Relaxed structures: amorphous Ge41As20Sb8Te31

A learned potential made each cell by melting and quenching, and DFT then relaxed it at 0 K.

A cell of the glass, with its volume free (20 As, 41 Ge, 8 Sb and 31 Te atoms), relaxed in r2SCAN+rVV10:
100
Lattice="14.2235 0 0 0 14.2235 0 0 0 14.2235" pbc="T T T"
Ge 10.924 1.728 0.19
Te 3.206 9.283 0.32
As 13.25 0.958 0.488
Ge 9.223 12.711 0.763
Ge 6.425 1.353 0.931
Ge 0.78 6.393 0.919
Ge 13.018 10.391 0.931
As 4.147 13.102 0.857
Ge 11.294 5.279 1.139
Ge 7.648 3.645 1.162
As 6.654 7.457 1.303
As 13.684 4.317 1.555
Te 0.454 12.339 1.604
Ge 2.872 0.874 1.685
Te 3.212 5.282 1.691
Ge 4.339 7.689 2.061
Ge 0.04 8.5 2.136
Ge 2.909 11.283 2.138
Ge 10.977 11.475 2.063
Ge 7.449 9.708 2.227
Te 9.99 3.073 2.36
As 8.01 14.161 2.374
As 13.136 1.876 2.778
Te 7.211 5.564 3.006
Te 4.851 1.928 3.147
As 5.447 10.786 3.204
Ge 1.262 1.748 3.402
Ge 1.887 9.485 3.619
As 9.553 10.158 3.632
Te 12.118 13.416 3.554
Ge 1.674 4.269 3.77
Te 12.417 7.643 3.777
Ge 6.69 12.727 3.896
Ge 9.665 14.074 4.346
As 3.549 7.803 4.373
As 3.081 13.142 4.744
Sb 13.489 5.222 4.756
As 5.22 0.097 5.132
Ge 5.251 9.385 5.234
As 8.668 11.927 5.171
As 1.435 0.583 5.54
Te 7.095 3.069 5.638
Te 7.446 8.108 5.594
Te 3.566 4.486 5.65
Te 0.707 10.219 5.905
Ge 9.193 1.581 6.144
Sb 12.895 2.284 6.202
Te 10.233 5.835 6.503
Ge 2.851 11.634 6.734
Ge 2.568 2.396 6.851
Ge 10.657 3.336 7.137
Ge 0.156 5.984 7.113
Te 10.674 9.74 7.319
As 4.508 9.901 7.53
Ge 0.518 3.548 7.717
Sb 5.542 6.759 7.671
Sb 1.843 8.024 7.726
Sb 6.472 11.85 7.748
Te 12.306 0.017 7.861
Ge 6.499 2.16 8.041
Ge 12.21 6.176 8.234
Te 8.414 0.324 8.326
Te 4.194 0.998 8.378
Ge 8.461 10.182 8.689
Te 1.823 12.87 8.852
Ge 13.583 11.772 9.134
Ge 7.249 8.044 9.243
Ge 12.027 8.448 9.183
Ge 0.123 9.298 9.374
As 6.638 4.108 9.503
As 10.477 3.052 9.612
Te 3.481 6.042 9.699
Te 9.249 6.477 10.014
Te 14.118 3.011 10.199
Ge 12.025 1.142 10.298
Ge 12.027 4.883 10.372
Te 5.635 12.56 10.356
Ge 3.342 11.223 10.551
As 4.625 3.655 10.793
Te 9.499 11.278 10.85
Ge 8.336 3.257 11.118
Ge 11.215 9.386 11.407
Te 13.59 12.706 11.702
Te 6.364 8.514 11.758
Sb 1.102 8.961 11.806
Te 2.954 0.79 11.874
Te 7.698 0.886 12.243
Ge 4.136 6.945 12.256
Ge 8.438 6.941 12.436
Te 0.335 6.354 12.584
Ge 13.161 10.329 12.637
Te 10.976 3.895 12.998
As 5.195 4.713 12.956
Sb 2.433 12.507 12.985
Ge 7.649 4.688 13.087
As 9.974 14.109 13.072
Te 10.53 8.018 13.567
As 14.159 3.037 13.724
Sb 2.608 2.662 13.924
Te 7.411 11.058 14.178

A cell of the glass, with its volume free (20 As, 41 Ge, 8 Sb and 31 Te atoms), relaxed in r2SCAN+rVV10:
100
Lattice="14.1988 0 0 0 14.1988 0 0 0 14.1988" pbc="T T T"
Ge 11.104 3.156 0.016
Ge 0.494 3.64 0.01
Ge 1.97 13.958 0.022
Ge 8.51 12.171 0.243
Ge 7.638 4.343 0.548
As 4.318 9.377 0.584
Te 12.954 1.456 0.675
As 6.485 2.135 0.758
Ge 0.491 10.301 1.08
Te 2.495 2.184 1.344
Ge 6.529 6.422 1.294
Te 12.1 10.323 1.341
Ge 3.093 7.388 1.424
Sb 12.665 7.1 1.822
Te 9.846 4.298 1.981
Te 1.074 12.645 2.224
Ge 12.465 13.015 2.168
Te 5.074 13.362 2.172
Ge 0.94 8.202 2.343
As 4.509 5.704 2.541
Ge 3.808 10.953 2.537
Te 13.692 4.592 2.745
Ge 7.541 12.514 2.677
Te 8.21 7.718 2.804
Te 9.188 0.456 3.171
Te 6.374 3.329 4.033
As 10.176 10.794 4.37
Te 11.615 7.285 4.482
Te 5.009 10.067 4.717
As 4.909 6.736 4.782
As 12.808 13.01 4.752
Te 1.379 7.986 4.909
Te 13.817 1.196 5.028
Sb 7.556 6.181 5.045
Ge 6.821 11.833 5.018
Ge 10.434 13.171 5.037
Ge 8.346 2.094 5.198
Te 2.161 3.825 5.244
Ge 14.108 5.718 5.197
Sb 12.647 9.816 5.194
Te 4.051 0.888 5.285
Te 10.403 3.552 5.878
Ge 4.625 4.536 5.917
Ge 8.64 10.704 6.242
Ge 1.768 0.175 6.366
Te 1.846 11.765 6.359
Ge 5.871 13.589 6.482
Te 7.808 8.366 7.089
As 7.652 1.002 7.253
As 9.823 14.065 7.291
Ge 11.979 1.949 7.418
As 4.087 7.742 7.829
Ge 12.2 9.126 7.823
Ge 1.742 3.953 7.963
Sb 10.319 7.176 8.044
As 1.7 7.005 8.091
Te 13.211 4.633 8.243
Ge 9.11 11.925 8.329
Ge 4.762 5.382 8.37
Te 7.368 5.013 8.502
Te 5.052 12.074 8.462
Sb 12.936 13.151 8.513
Te 1.603 1.318 8.695
Ge 0.849 11.514 8.78
Ge 0.285 9.053 8.913
Ge 11.344 11.098 8.991
As 7.406 9.967 10.086
Ge 7.249 12.517 10.102
Te 10.808 2.107 10.34
As 3.531 4.425 10.328
Sb 3.615 8.466 10.342
As 1.992 6.331 10.537
Sb 2.421 12.874 10.536
Te 6.042 1.635 10.69
Ge 7.725 6.408 10.705
As 10.058 7.217 10.69
Ge 12.97 3.686 10.811
Ge 12.588 14.197 10.994
Ge 6.104 8.205 11.319
Ge 9.382 9.491 11.392
Te 14.098 8.66 11.546
As 11.435 10.795 11.456
As 10.403 13.002 11.516
Te 0.961 2.506 11.687
As 3.929 0.972 12.095
Te 8.428 4.451 12.276
Sb 3.712 10.873 12.336
As 0.394 12.98 12.372
Ge 4.65 5.061 12.616
As 6.796 12.882 12.834
Ge 7.37 1.091 12.877
Ge 9.796 1.507 12.863
Te 12.236 5.186 12.856
Ge 1.1 10.655 12.857
Te 2.279 5.962 13.573
Ge 4.422 13.204 13.641
Ge 4.394 2.779 13.766
Ge 6.259 8.228 13.81
As 10.65 13.564 13.894
Te 8.686 9.425 14.061

A cell of the glass, with its volume free (20 As, 41 Ge, 8 Sb and 31 Te atoms), relaxed in r2SCAN+rVV10:
100
Lattice="14.2528 0 0 0 14.2528 0 0 0 14.2528" pbc="T T T"
As 12.765 3.846 0.025
Ge 5.176 3.661 0.092
Ge 11.315 5.866 0.053
As 2.076 5.955 0.141
As 7.688 11.017 0.325
Ge 7.6 0.731 0.42
Te 2.196 2.51 0.708
Ge 3.771 0.163 0.798
Ge 9.064 5.185 0.801
Te 5.471 7.219 0.8
As 6.269 12.961 1.19
Sb 0.589 12.271 1.261
Ge 5.207 9.861 1.398
Sb 11.193 11.718 1.415
Te 2.524 9.71 1.457
Te 12.68 14.213 1.652
Ge 0.748 6.316 2.162
As 11.424 7.065 2.189
As 13.559 8.327 2.236
Te 6.127 2.159 2.298
Ge 13.613 4.3 2.309
Sb 9.898 3.29 2.518
Sb 7.578 6.67 2.516
Sb 9.147 9.132 2.605
Sb 0.645 2.086 3.125
Ge 3.828 4.467 3.208
Te 9.448 13.621 3.252
Ge 6.95 12.822 3.503
As 11.671 5.031 3.609
Ge 7.696 3.405 4.121
Te 2.451 6.63 4.075
Ge 7.311 10.469 4.174
Te 2.136 13.281 4.231
As 2.391 3.178 4.839
Te 5.154 9.159 4.908
As 12.582 11.791 4.89
Ge 5.649 4.675 4.955
Ge 9.984 8.787 5.137
Ge 5.955 0.189 5.151
Ge 3.511 1.053 5.374
Te 12.638 1.386 5.394
As 12.272 8.039 5.566
As 8.018 1.463 5.656
Ge 10.551 13.14 5.759
Ge 14.17 13.455 5.772
Ge 6.166 6.9 5.874
As 13.642 5.013 6.205
As 9.828 5.219 6.263
Te 1.44 9.621 6.277
Te 8.918 10.91 6.304
Ge 8.519 7.287 6.365
Ge 13.167 10.116 6.579
Te 6.063 12.729 7.127
As 5.087 3.596 7.166
As 11.84 6.334 7.348
Ge 2.747 11.831 7.299
Ge 13.12 2.968 7.5
Ge 2.515 0.923 7.734
Ge 7.189 2.426 7.731
Te 1.367 5.412 7.934
As 0.829 13.367 8.055
Ge 8.953 4.145 8.308
Sb 5.146 6.069 8.274
Ge 1.101 2.869 8.656
Ge 8.254 7.893 8.742
Ge 6.365 0.283 8.975
As 9.531 13.448 8.954
Te 10.544 8.935 9.147
Te 6.34 9.594 9.208
Te 13.341 10.733 9.152
Te 11.291 3.458 9.355
Ge 7.515 5.752 9.542
Te 2.331 8.577 9.495
Te 3.951 0.59 9.94
Te 3.104 11.197 10.002
Ge 11.562 12.448 10.066
Te 13.152 0.212 10.524
Sb 9.185 1.272 10.586
As 7.696 13.282 10.668
Te 13.64 6.284 10.92
Te 1.489 2.88 11.449
Te 4.043 5.239 11.581
Ge 3.526 7.892 11.713
Ge 6.044 8.675 11.679
Ge 10.577 9.041 11.727
Ge 6.592 6.077 11.808
Ge 11.111 11.37 12.234
Te 11.239 0.873 12.479
Ge 12.161 7.457 12.655
Ge 0.329 4.901 12.931
Te 5.581 10.974 12.971
Te 5.35 1.174 13.057
Te 7.758 3.984 13.137
Te 8.533 8.28 13.053
Te 2.036 13.215 13.259
Ge 0.306 1.142 13.407
Ge 1.863 8.268 13.588
As 13.152 11.098 13.684
As 9.512 12.537 13.706
Ge 13.694 8.745 14.039

A cell of the glass, with its volume free (20 As, 41 Ge, 8 Sb and 31 Te atoms), relaxed in r2SCAN+rVV10:
100
Lattice="14.2102 0 0 0 14.2102 0 0 0 14.2102" pbc="T T T"
Ge 8.778 3.302 0.049
Sb 10.005 13.811 0.039
Ge 2.368 4.566 0.156
Te 8.394 11.519 0.193
As 12.086 9.754 0.324
As 7.782 1.101 0.443
Te 4.343 13.806 0.642
Ge 13.044 6.499 0.784
As 10.582 6.42 0.863
Te 12.852 2.591 1.202
Te 6.838 4.853 1.234
Te 1.876 10.148 1.66
Te 5.66 9.522 1.885
Sb 10.503 3.975 2.017
Ge 3.466 7.946 2.24
Te 0.961 14.064 2.341
Ge 5.128 2.806 2.371
Ge 13.56 9.615 2.351
Ge 12.678 12.971 2.394
Ge 4.718 12.036 2.531
Te 2.732 4.089 2.651
As 9.563 9.494 2.822
As 14.046 7.254 2.907
Te 10.53 14.205 3.002
As 9.752 7.041 3.294
Te 7.095 12.89 3.503
Ge 7.386 10.152 3.896
Sb 2.358 12.032 3.952
As 13.042 11.298 4.112
Ge 12.024 6.966 4.222
Te 8.258 2.873 4.43
Te 3.751 0.643 4.514
Ge 5.84 3.831 4.584
Te 6.212 6.456 4.703
Ge 3.719 7.249 4.659
Ge 10.808 10.463 4.734
Sb 11.549 2.029 5.723
As 12.334 4.999 5.681
Ge 5.99 14.06 5.721
As 11.967 8.667 5.904
Te 0.208 1.997 5.984
Ge 3.957 2.947 6.027
Te 3.792 9.472 6.039
Sb 2.403 5.345 6.146
Ge 8.238 0.976 6.393
As 0.053 9.251 6.383
Ge 7.315 10.553 6.365
As 9.594 11.631 6.577
Te 10.235 5.738 7.093
Ge 13.397 11.594 7.327
Ge 14.163 5.444 7.411
Sb 5.364 12.074 7.443
As 7.699 8.518 7.67
Te 1.686 12.539 7.667
Te 11.423 0.065 7.932
As 4.362 5.951 7.887
Ge 10.485 3.172 8.01
Ge 14.016 7.774 8.327
Ge 11.345 7.933 8.348
Te 4.504 1.854 8.394
Ge 0.056 3.065 8.377
As 9.689 9.914 8.418
Te 7.93 2.711 8.453
Ge 3.971 8.343 8.473
Te 7.462 13.189 8.962
Ge 12.136 2.096 9.516
Ge 2.328 2.815 9.567
As 6.255 9.116 9.614
Ge 1.727 8.641 9.785
Te 12.725 10.664 9.885
Ge 3.544 4.945 9.954
Ge 1.679 12.517 10.267
Ge 7.954 11.012 10.423
As 14.129 0.07 10.729
Ge 7.346 7.082 10.716
As 3.823 13.645 10.739
Te 10.094 7.587 10.908
Te 9.988 13.819 11.228
Sb 5.846 4.576 11.292
Te 1.988 6.539 11.361
Ge 12.327 12.739 11.372
Ge 2.627 1.413 11.616
Te 13.248 4.435 11.562
Ge 1.189 10.406 11.554
As 9.385 3.638 11.897
Ge 11.537 2.154 12.035
Te 6.954 0.836 12.192
Ge 6.981 12.347 12.336
Ge 10.872 5.546 12.498
Te 3.76 9.895 12.505
Ge 4.568 12.307 12.684
As 0.612 0.976 12.901
Te 4.159 2.862 13.205
Te 7.287 8.037 13.158
Te 13.762 8.263 13.194
Ge 5.537 6.147 13.481
As 3.169 6.916 14.009
Sb 12.934 12.2 13.981
Ge 1.444 12.986 13.965
Ge 14.077 4.462 14.071

A cell of the glass, with its volume free (20 As, 41 Ge, 8 Sb and 31 Te atoms), relaxed in r2SCAN+rVV10:
100
Lattice="14.3442 0 0 0 14.3442 0 0 0 14.3442" pbc="T T T"
Sb 0.448 13.814 0.025
Ge 13.601 9.249 0.096
Te 11.722 5.859 0.161
Ge 2.487 2.405 0.362
As 7.471 6.364 0.445
As 9.626 9.82 0.559
Ge 8.799 13.771 0.721
Te 1.056 7.418 0.788
Ge 11.53 8.325 0.982
Ge 7.399 1.466 1.174
Te 3.948 4.368 1.189
Te 5.015 12.914 1.321
Ge 9.536 5.521 1.5
As 4.135 9.676 1.746
Te 12.79 12.775 1.827
Te 11.415 2.05 1.91
Ge 9.018 3.165 2.016
As 4.593 7.305 2.034
Ge 13.978 10.454 2.176
Te 1.148 1.258 2.27
As 6.971 7.24 2.673
Ge 1.829 9.319 2.72
Te 8.059 9.671 2.676
As 5.884 1.396 3.147
Te 9.046 12.885 3.145
Te 12.277 8.843 3.446
Ge 6.475 13.375 3.462
Ge 3.298 14.26 3.67
As 9.776 6.245 3.897
Ge 12.161 5.14 4.28
Ge 8.749 4.023 4.37
Ge 3.841 6.999 4.384
Te 2.776 4.533 4.477
Sb 11.322 0.804 4.562
Te 1.671 12.258 4.61
As 1.697 8.123 4.834
As 5.119 10.037 4.898
Ge 6.738 2.712 5.087
Te 13.867 1.571 5.426
As 10.779 3.256 5.492
As 5.561 12.41 5.535
Ge 4.498 3.322 5.992
Te 12.306 12.064 6.029
Te 3.134 1.047 6.181
As 7.025 9.098 6.171
Sb 5.75 6.511 6.327
Ge 0.093 13.521 6.323
Sb 2.87 9.939 6.475
Sb 7.999 11.779 6.471
Te 13.148 6.289 6.615
Te 7.872 0.999 6.746
Ge 13.048 9.392 6.785
Sb 8.719 6.125 7.669
Ge 4.94 14.018 7.776
Ge 10.85 2.983 7.953
Te 10.647 9.36 8.017
Te 3.845 7.651 8.076
Te 1.04 3.49 8.179
Ge 12.909 4.3 8.264
Te 4.766 4.142 8.429
Ge 6.117 9.429 8.547
Ge 0.871 13.558 8.703
As 0.201 9.801 8.805
Ge 11.006 12.037 8.846
Sb 11.667 0.646 8.999
Te 7.371 11.902 9.138
Te 3.181 12.465 9.149
Ge 8.976 4.017 9.181
Ge 7.55 1.919 9.286
Ge 4.988 1.673 9.38
Ge 13.496 11.951 9.433
Ge 1.046 1.432 9.819
Te 7.434 7.307 9.893
Sb 9.159 0.073 10.496
As 13.532 8.42 10.566
Ge 11.16 9.22 10.649
Ge 13.183 1.835 10.928
Te 12.706 4.556 10.943
Ge 3.167 1.868 11.134
Ge 9.957 4.689 11.506
Ge 9.611 7.391 11.487
As 2.228 4.14 11.59
As 10.778 11.464 11.622
As 13.1 12.221 11.89
Te 6.324 13.834 11.924
Te 6.437 3.866 12.134
Te 4.354 7.345 12.247
Ge 14.165 10.075 12.254
Te 2.32 10.767 12.433
Te 9.603 2 12.614
Te 6.424 9.983 12.866
Ge 4.143 4.849 12.969
As 3.621 0.759 13.31
Ge 5.955 1.63 13.449
As 13.462 1.72 13.421
As 0.749 3.635 13.539
Ge 8.367 8.29 13.503
Ge 3.065 8.81 13.998
Ge 7.022 12.328 13.991
Ge 11.039 0.19 14.138

A cell of the glass, with its volume free (20 As, 41 Ge, 8 Sb and 31 Te atoms), relaxed in r2SCAN+rVV10:
100
Lattice="14.1512 0 0 0 14.1512 0 0 0 14.1512" pbc="T T T"
As 0.72 14.036 0.135
As 11.28 14.005 0.182
Ge 12.737 10.569 0.346
Ge 13.093 1.581 0.475
As 3.526 5.785 0.586
Ge 6.512 1.369 0.715
Ge 8.801 2.61 0.678
Te 2.212 10.115 1.195
Ge 8.976 8.793 1.348
As 13.118 12.793 1.341
Ge 6.338 11.788 1.57
Sb 3.126 14.048 1.587
Sb 11.303 5.553 1.855
As 0.196 6.996 1.867
Te 8.57 4.8 2.114
Ge 12.949 8.965 2.226
Te 10.094 0.903 2.341
Te 5.69 8.081 2.286
Te 1.134 3.751 2.474
Ge 12.542 2.425 2.786
As 10.794 7.954 2.878
Te 5.955 14.126 2.943
Te 8.615 10.883 3.117
Ge 3.019 2.103 3.217
Te 5.268 3.654 3.152
Ge 4.147 6.217 3.348
Ge 4.407 10.186 3.354
As 0.986 12.976 3.499
Ge 1.526 6.666 3.982
Te 13.306 10.694 4.241
Ge 13.462 0.541 4.292
Te 11.794 5.115 5.017
As 7.835 6.868 4.95
Te 2.485 9.027 4.991
Ge 7.904 9.361 5.244
Te 2.798 12.968 5.415
Ge 13.556 7.029 5.465
Te 11.393 13.449 5.522
Ge 2.67 1.451 5.567
As 5.486 6.403 5.57
Ge 5.696 3.862 5.855
As 12.12 9.018 5.947
Te 5.643 10.397 5.982
Te 7.502 13.84 6.124
As 0.333 1.476 6.311
Te 8.253 3.292 6.292
Ge 12.756 3.141 6.574
Ge 4.259 8.206 7.043
Te 2.547 5.254 7.053
Ge 8.418 5.798 7.132
Te 9.515 10.216 7.145
Ge 4.212 2.306 7.272
Sb 10.817 1.248 7.503
Ge 0.276 6.401 7.679
Ge 5.571 0.279 7.812
Te 0.019 12.71 8.043
As 10.386 6.802 8.199
Sb 12.856 10.121 8.367
Ge 7.441 11.42 8.373
Ge 8.919 13.489 8.472
Ge 13.297 4.418 8.568
As 6.552 5.645 8.748
Te 4.267 12.251 8.827
As 6.807 8.072 9.038
Te 0.983 8.606 8.956
Ge 12.512 0.195 9.377
Sb 3.305 3.903 9.483
Ge 11.255 5.073 9.708
As 9.196 8.268 9.824
Te 7.133 0.812 9.928
Ge 1.802 11.779 9.977
Ge 0.695 3.48 10.189
As 9.741 3.237 10.381
Ge 7.861 4.791 10.652
Te 3.362 6.52 10.819
As 13.99 1.32 11.026
Te 11.002 12.946 10.99
Ge 11.425 10.188 11.097
Te 7.75 10.985 11.105
Ge 6.175 8.927 11.274
Ge 5.762 13.031 11.432
Sb 12.414 6.645 11.53
Te 3.685 9.572 11.544
Te 3.538 0.983 11.659
Ge 8.689 6.771 11.823
Te 13.954 10.185 12.236
Ge 1.872 13.103 12.188
Te 6.153 3.682 12.293
As 0.152 4.783 12.285
Ge 12.763 2.844 12.594
Ge 10.333 3.455 12.787
Ge 5.038 5.976 12.801
As 6.867 7.654 13.233
As 10.549 5.918 13.263
Sb 3.837 11.691 13.596
Te 7.575 13.416 13.693
Te 10.234 10.54 13.794
Sb 1.74 7.646 13.904
Ge 4.087 1.933 14.099
Ge 2.203 3.741 14.056
